Relaxed structures: amorphous Si57Al26Sr17 oxide

A learned potential made each cell by melting and quenching, and set its density. DFT then relaxed only the atoms.

A cell of the glass (Al8O51Si17Sr5), relaxed in r2SCAN:
81
Lattice="10.5227 0 0 0 10.5227 0 0 0 10.5227" pbc="T T T"
O 2.355 7.537 0.136
O 3.183 10.007 0.142
Si 10.228 10.388 0.104
Si 4.686 2.917 0.211
O 0.171 1.417 0.376
O 5.84 1.862 0.731
Al 9.665 5.435 0.702
O 8.708 10.164 0.69
O 0.721 9.408 0.857
Si 2.298 8.929 0.959
O 9.765 3.689 1.071
O 4.27 3.931 1.35
O 6.675 7.219 1.331
Si 10.316 2.313 1.746
O 9.512 6.519 2.071
Si 8.571 10.36 2.32
Al 6.302 1.704 2.453
O 2.798 8.69 2.469
O 6.995 0.079 2.577
O 9.396 1.225 2.579
O 1.09 2.65 2.602
Al 3.925 4.857 2.765
O 2.171 5.351 2.813
Al 5.958 6.583 2.768
O 4.228 6.668 2.877
O 9.141 9.054 3.046
O 7.353 2.857 3.246
O 5.822 4.878 3.19
Si 9.794 7.552 3.268
O 4.883 1.484 3.491
Al 2.464 7.051 3.482
Sr 4.955 9.386 3.576
Al 1.577 3.928 3.654
O 0.797 7.681 3.689
O 3.379 3.573 4.102
Si 6.729 3.974 4.195
O 6.612 7.339 4.187
Si 4.414 2.441 4.723
O 9.128 7.129 4.742
O 0.451 4.33 4.9
O 7.635 4.992 5.089
Si 7.653 6.649 5.21
O 5.724 3.272 5.269
O 2.717 6.775 5.279
O 4.846 9.596 5.817
O 3.915 1.596 5.982
O 1.218 2.151 5.985
Sr 0.719 8.04 6.222
Si 0.725 3.697 6.351
O 2.285 10.205 6.41
Si 3.929 0.062 6.589
O 10.234 0.19 6.695
Al 2.923 5.904 6.781
O 7.347 6.984 6.77
Si 1.216 0.836 6.883
O 2.013 4.407 7.033
O 10.098 3.609 7.47
O 4.497 5.478 7.461
O 8.018 9.471 7.49
Si 9.089 0.133 7.865
O 9.685 7.385 7.881
Si 8.209 7.865 7.873
Sr 7.846 3.799 8.011
O 2.062 6.921 8.051
O 4.282 0.187 8.192
O 8.166 1.358 8.312
O 1.64 1.117 8.427
Si 4.576 5.183 9.023
O 10.028 10.085 9.078
O 7.394 7.911 9.336
Al 3.062 0.64 9.384
O 5.29 3.73 9.4
Sr 1.225 3.371 9.455
Sr 6.467 10.386 9.507
Si 1.907 6.431 9.595
O 3.062 5.211 9.678
O 5.542 6.232 9.768
O 3.391 2.163 10.142
O 0.542 5.702 10.124
O 8.129 5.545 10.273
Si 6.973 6.683 10.363

A cell of the glass (Al8O51Si17Sr5), relaxed in r2SCAN:
81
Lattice="10.5227 0 0 0 10.5227 0 0 0 10.5227" pbc="T T T"
O 7.068 2.381 0.082
O 7.156 5.925 0.617
O 2.699 8.788 0.725
O 1.739 4.358 0.92
Sr 0.177 7.778 1.242
O 7.081 0.031 1.318
O 0.878 1.393 1.505
Si 7.111 1.695 1.516
Al 1.54 2.937 1.885
O 9.413 5.83 1.931
O 7.947 8.031 1.944
Si 7.896 6.391 1.958
O 9.571 9.93 2.026
O 3.722 0.297 2.196
Si 2.928 9.436 2.196
Si 7.949 9.634 2.313
O 5.695 2.013 2.436
Si 0.279 0.328 2.529
O 3.17 2.885 2.529
Sr 3.458 5.675 2.511
O 8.238 2.087 2.562
O 1.402 9.642 2.771
Si 4.191 1.687 2.892
O 3.657 8.277 3.056
O 0.442 3.532 3.247
Al 10.454 5.277 3.242
O 1.229 6.412 3.173
O 7.192 5.883 3.328
O 7.554 9.922 3.823
O 0.026 0.974 3.988
O 4.149 1.54 4.527
Si 0.262 2.477 4.544
Sr 7.205 1.781 4.661
O 9.486 5.445 4.681
Si 8.025 6.125 4.745
Si 4.011 8.145 4.702
O 4.115 6.495 4.81
O 8.352 7.685 4.939
O 5.385 8.943 4.951
O 1.691 2.537 5.259
Al 7.154 8.945 5.338
O 9.473 2.845 5.431
Sr 0.598 7.741 5.415
Si 3.269 2.371 5.679
O 3.969 3.82 5.742
O 2.856 8.674 5.654
O 7.008 5.512 5.87
Al 3.648 5.462 6.162
O 7.599 10.423 6.304
O 1.909 5.524 6.468
O 6.611 7.931 6.9
O 3.314 1.516 7.015
Si 9.376 2.737 7.116
Si 6.465 6.362 7.151
O 9.873 1.193 7.288
O 9.618 9.141 7.36
Sr 4.809 9.696 7.394
O 4.813 6.021 7.5
Si 8.75 10.502 7.49
O 10.415 3.902 7.568
Si 0.793 5.262 7.629
O 10.42 6.603 7.609
O 7.865 2.764 7.67
O 7.28 5.821 8.448
O 5.36 1.308 8.643
Al 9.977 7.989 8.583
Al 3.647 1.598 8.746
O 3.327 8.05 8.795
O 7.982 0.254 8.862
Al 7.019 1.736 8.984
O 1.591 5.211 9.027
O 2.872 0.051 9.246
Al 4.407 6.748 9.193
O 0.84 8.627 9.518
O 3.078 3.025 9.558
Si 2.404 9.094 9.627
O 5.876 7.569 9.657
Si 7.304 6.799 9.758
O 8.745 7.569 9.772
Si 2.584 4.458 10.047
O 3.78 5.556 10.328

A cell of the glass (Al8O51Si17Sr5), relaxed in r2SCAN:
81
Lattice="10.5227 0 0 0 10.5227 0 0 0 10.5227" pbc="T T T"
O 6.957 4.055 0.032
Si 4.473 6.612 0.197
O 1.298 4.41 0.587
O 8.259 6.172 0.702
O 6.829 10.286 0.93
Si 9.755 6.758 1.123
O 4.62 6.5 1.824
O 9.408 0.897 1.876
O 9.463 8.09 1.975
Si 0.746 4.465 2.071
O 10.278 3.16 2.221
Al 7.801 0.377 2.261
O 10.149 5.631 2.268
Sr 7.889 4.075 2.516
O 5.13 3.64 2.664
O 1.38 1.236 2.817
Sr 5.166 8.955 2.785
O 4.344 0.952 2.857
Si 10.373 1.651 2.945
O 6.883 1.763 2.876
Al 4.875 5.307 3.129
Si 5.358 2.166 3.302
O 1.788 4.476 3.302
O 7.882 9.566 3.39
Si 9.084 8.485 3.517
Al 2.759 0.567 3.569
O 6.517 5.75 3.613
O 2.607 9.329 3.621
O 1.592 6.948 4.054
O 10.48 9.019 4.177
O 9.756 1.754 4.414
O 8.515 7.208 4.374
Si 2.196 5.521 4.485
O 3.817 5.565 4.52
Si 1.489 8.504 4.496
Si 7.028 6.698 4.836
O 5.241 2.344 4.935
O 6.001 7.947 4.975
O 3.01 1.036 5.237
O 5.366 10.394 5.786
Si 4.511 1.211 5.863
O 1.622 5.107 5.936
Al 9.581 2.241 6.095
O 1.766 8.675 6.068
O 6.906 5.892 6.218
O 8.554 3.568 6.315
Al 6.153 8.991 6.424
O 0.697 2.755 6.626
O 7.849 9.17 6.809
Sr 1.531 0.513 7.091
O 9.441 0.825 7.181
Si 1.42 4.079 7.195
Al 7.629 4.654 7.222
Sr 4.37 5.867 7.333
O 4.249 1.588 7.418
O 3.014 3.797 7.638
O 5.095 8.232 7.686
Si 8.973 9.861 7.738
Al 1.479 8.269 7.793
O 6.233 3.856 8.014
O 10.42 9.116 7.972
O 1.966 6.713 8.226
O 2.816 9.364 8.478
Si 3.494 2.491 8.554
O 0.712 4.483 8.585
O 8.192 5.509 8.662
Si 4.34 9.022 8.917
O 2.184 1.785 9.103
O 8.198 10.037 9.199
O 5.401 10.233 9.236
Si 6.167 3.097 9.434
O 7.001 1.725 9.607
O 4.583 2.868 9.706
Al 1.533 5.739 9.688
Si 6.845 0.115 9.87
O 5.906 6.308 9.938
Sr 0.178 2.514 10.037
Si 7.36 5.588 10.005
O 3.339 5.712 10.086
O 4.285 8.207 10.365
O 0.323 6.822 10.505

A cell of the glass (Al8O51Si17Sr5), relaxed in r2SCAN:
81
Lattice="10.5227 0 0 0 10.5227 0 0 0 10.5227" pbc="T T T"
Si 3.524 3.907 0.236
O 2.379 4.985 0.436
O 6.486 6.804 0.549
O 4.981 4.566 0.571
Sr 2.32 10.003 0.593
Al 7.698 8.049 0.752
O 0.06 8.807 0.811
O 8.615 2.023 0.903
O 10.009 4.29 0.906
O 4.647 9.916 0.909
Si 5.999 0.214 1.091
O 3.241 2.545 1.103
Si 6.178 5.396 1.291
Si 8.79 3.531 1.547
O 7.424 4.38 1.458
Al 0.989 4.916 1.457
O 7.156 9.575 1.465
O 1.16 1.12 2.02
O 0.72 6.504 2.06
O 8.758 7.551 2.062
Si 10.342 7.792 2.064
O 5.92 1.199 2.385
Si 2.205 2.275 2.379
O 2.88 8.373 2.609
Sr 9.396 0.407 2.662
O 1.556 3.751 2.725
O 5.828 5.908 2.806
Sr 5.203 8.303 2.751
O 9.073 3.179 3.169
O 0.374 8.792 3.306
O 3.19 1.892 3.612
Al 4.957 1.965 3.617
Si 1.891 8.36 3.831
O 5.087 3.644 4.039
Al 6.086 5.008 4.28
O 10.039 5.396 4.415
Si 9.157 4.028 4.583
Sr 2.859 4.503 4.607
O 1.617 6.903 4.595
O 8.104 9.988 4.776
O 7.638 4.502 4.952
O 5.525 1.137 5.087
O 2.47 9.264 5.062
O 5.201 9.099 5.169
Si 0.177 6.569 5.31
O 9.706 7.835 5.407
O 5.263 6.049 5.458
Al 6.585 10.09 5.729
O 9.847 3.177 5.764
Si 8.922 9.135 5.915
Si 3.788 9.215 6.002
Si 5.004 1.189 6.66
O 3.767 0.114 6.827
O 2.151 3.493 6.789
O 0.588 6.086 6.771
O 7.611 8.672 6.787
O 9.809 10.136 6.776
Si 4.785 6.54 6.934
O 3.808 7.848 6.911
O 4.673 2.726 7.065
O 6.324 0.485 7.241
Al 0.429 3.111 7.173
Sr 7.112 4.254 7.432
O 3.957 5.227 7.459
Si 3.474 3.694 7.686
O 8.674 6.169 7.779
O 0.58 1.568 7.884
O 6.042 6.716 7.933
Si 10.236 5.791 8.147
Al 7.591 7.503 8.13
Si 10.236 0.295 8.209
O 10.385 4.23 8.361
O 0.556 9.655 8.956
O 7.717 3.015 9.13
O 8.953 0.614 9.172
O 3.477 3.345 9.232
O 0.232 6.777 9.291
O 8.373 8.204 9.608
Al 10.201 8.347 9.693
Si 7.944 1.682 9.902
O 6.546 0.942 10.28

A cell of the glass (Al8O51Si17Sr5), relaxed in r2SCAN:
81
Lattice="10.5227 0 0 0 10.5227 0 0 0 10.5227" pbc="T T T"
O 5.206 9.301 0.027
O 2.19 0.123 0.116
O 0.306 7.347 0.142
Si 0.788 2.916 0.426
Al 5.56 1.841 0.549
O 0.268 4.428 0.513
Al 1.246 5.838 0.511
O 7.984 8.503 0.867
Al 8.545 1.525 1.094
O 5.675 3.537 1.08
Al 7.243 4.33 1.145
Al 6.523 9.541 1.135
O 6.846 0.765 1.152
O 10.269 1.969 1.17
Si 2.706 0.985 1.341
O 2.185 2.581 1.278
Sr 0.026 9.546 1.4
O 4.26 1.281 1.63
O 7.264 5.987 1.778
O 2.103 5.628 2.033
Si 7.569 7.528 2.118
O 8.034 3.355 2.471
Sr 3.878 3.841 2.545
O 2.06 0.198 2.645
O 6.296 8.489 2.625
O 8.728 0.939 2.988
O 8.833 7.703 3.192
Si 1.794 5.88 3.571
O 1.188 7.403 3.632
Si 8.483 2.391 3.663
Si 2.155 0.506 4.249
O 0.886 4.698 4.247
O 1.765 2.109 4.325
O 3.214 5.692 4.331
O 9.786 2.739 4.579
Si 8.604 7.666 4.815
O 0.947 9.936 4.778
O 3.484 0.205 5.001
O 7.468 2.198 4.983
Si 0.752 3.237 4.953
O 7.827 6.235 5.023
Si 1.088 8.281 5.019
Sr 5.393 9.347 5.022
O 7.737 8.89 5.35
O 10.099 7.89 5.539
Sr 9.159 0.214 5.69
O 6.04 4.231 5.656
O 5.285 6.825 5.668
Al 3.54 6.523 5.836
O 2.455 7.947 5.787
Si 6.522 5.801 5.897
Si 6.576 2.786 6.245
O 0.962 3.175 6.534
O 5.668 1.499 6.598
O 3.227 5.795 7.347
O 7.083 5.807 7.387
O 7.242 3.049 7.733
O 10.093 1.112 7.889
O 5.169 9.665 7.923
Al 0.196 2.788 8.038
O 7.791 0.076 8.075
Al 6.111 0.651 8.121
O 1.083 7.122 8.212
Sr 2.954 0.774 8.525
O 9.507 3.926 8.463
Si 2.623 6.608 8.587
Si 9.233 0.068 8.84
Si 7.414 6.448 8.807
O 8.918 6.989 8.8
O 10.147 9.22 8.752
O 3.56 7.937 8.888
Si 8.052 3.671 9.014
O 6.224 7.445 9.132
Si 10.364 7.643 9.113
Si 5.037 8.566 9.14
O 5.243 1.497 9.386
O 1.259 2.573 9.401
O 7.401 5.058 9.725
O 2.542 5.73 9.909
O 9.068 0.296 10.396
O 7.941 2.868 10.432

A cell of the glass (Al8O51Si17Sr5), relaxed in r2SCAN:
81
Lattice="10.5227 0 0 0 10.5227 0 0 0 10.5227" pbc="T T T"
Si 8.208 4.872 0.039
O 6.633 4.363 0.056
O 6.52 7.927 0.128
O 2.891 0.988 0.398
O 4.446 3.229 0.653
O 0.089 7.026 0.722
O 6.551 1.647 0.839
Si 6.043 3.156 1.06
Si 3.466 2.153 1.438
O 4.233 7.374 1.395
Si 5.726 7.951 1.539
O 8.465 5.153 1.593
O 2.263 3.013 2.007
O 5.584 9.458 2.117
Al 6.031 0.617 2.181
Sr 2.932 9.305 2.204
Si 0.088 6.909 2.37
O 4.358 1.288 2.508
O 6.559 6.912 2.493
O 6.21 3.525 2.621
O 0.422 5.377 2.796
Si 7.906 6.115 2.8
O 9.119 7.173 3.032
O 1.002 8.044 2.999
Al 1.534 4.084 3.116
O 7.227 0.704 3.425
O 1.965 0.46 4.045
O 2.654 4.999 4.091
O 7.775 5.151 4.088
O 0.675 2.979 4.212
Al 6.931 3.597 4.184
O 9.897 0.603 4.303
O 3.142 7.731 4.508
Si 8.304 0.978 4.56
Si 0.792 1.413 4.616
O 8.278 2.59 4.798
Si 2.667 6.254 5.024
Sr 0.781 9.01 5.236
Sr 9.74 4.655 5.418
O 6.155 7.298 5.394
Al 4.557 7.855 5.604
Sr 3.822 1.357 5.672
O 5.912 3.376 5.652
O 7.889 10.507 5.798
O 3.897 6.11 6.122
O 1.307 6.38 6.08
O 1.093 1.336 6.229
O 4.326 9.424 6.314
O 8.334 7.856 6.581
O 2.627 3.477 6.701
O 7.454 5.261 6.749
Si 7.008 6.862 6.681
Si 8.209 9.464 6.988
Si 6.492 3.933 7.084
Al 3.617 4.757 7.266
Al 1.232 2.667 7.387
O 9.787 9.776 7.413
O 10.069 3.255 7.489
O 2.119 8.359 7.501
Si 1.612 6.853 7.723
O 7.488 2.909 7.881
O 5.168 4.325 7.944
Al 3.534 9.367 7.889
O 6.191 7.077 8.045
O 3.158 0.52 8.228
O 7.173 9.642 8.186
O 2.658 5.795 8.377
Si 8.968 2.709 8.58
O 0.236 6.869 8.564
Si 9.977 10.217 8.992
O 9.236 1.158 9.053
O 1.569 2.397 9.066
Al 6.148 8.531 9.064
O 4.427 8.702 9.169
Si 2.181 0.982 9.441
O 0.977 10.379 9.52
O 8.569 6.242 9.751
O 9.437 8.872 9.78
O 9.036 3.644 9.916
Si 9.832 7.282 9.856
Sr 4.611 5.992 10.012
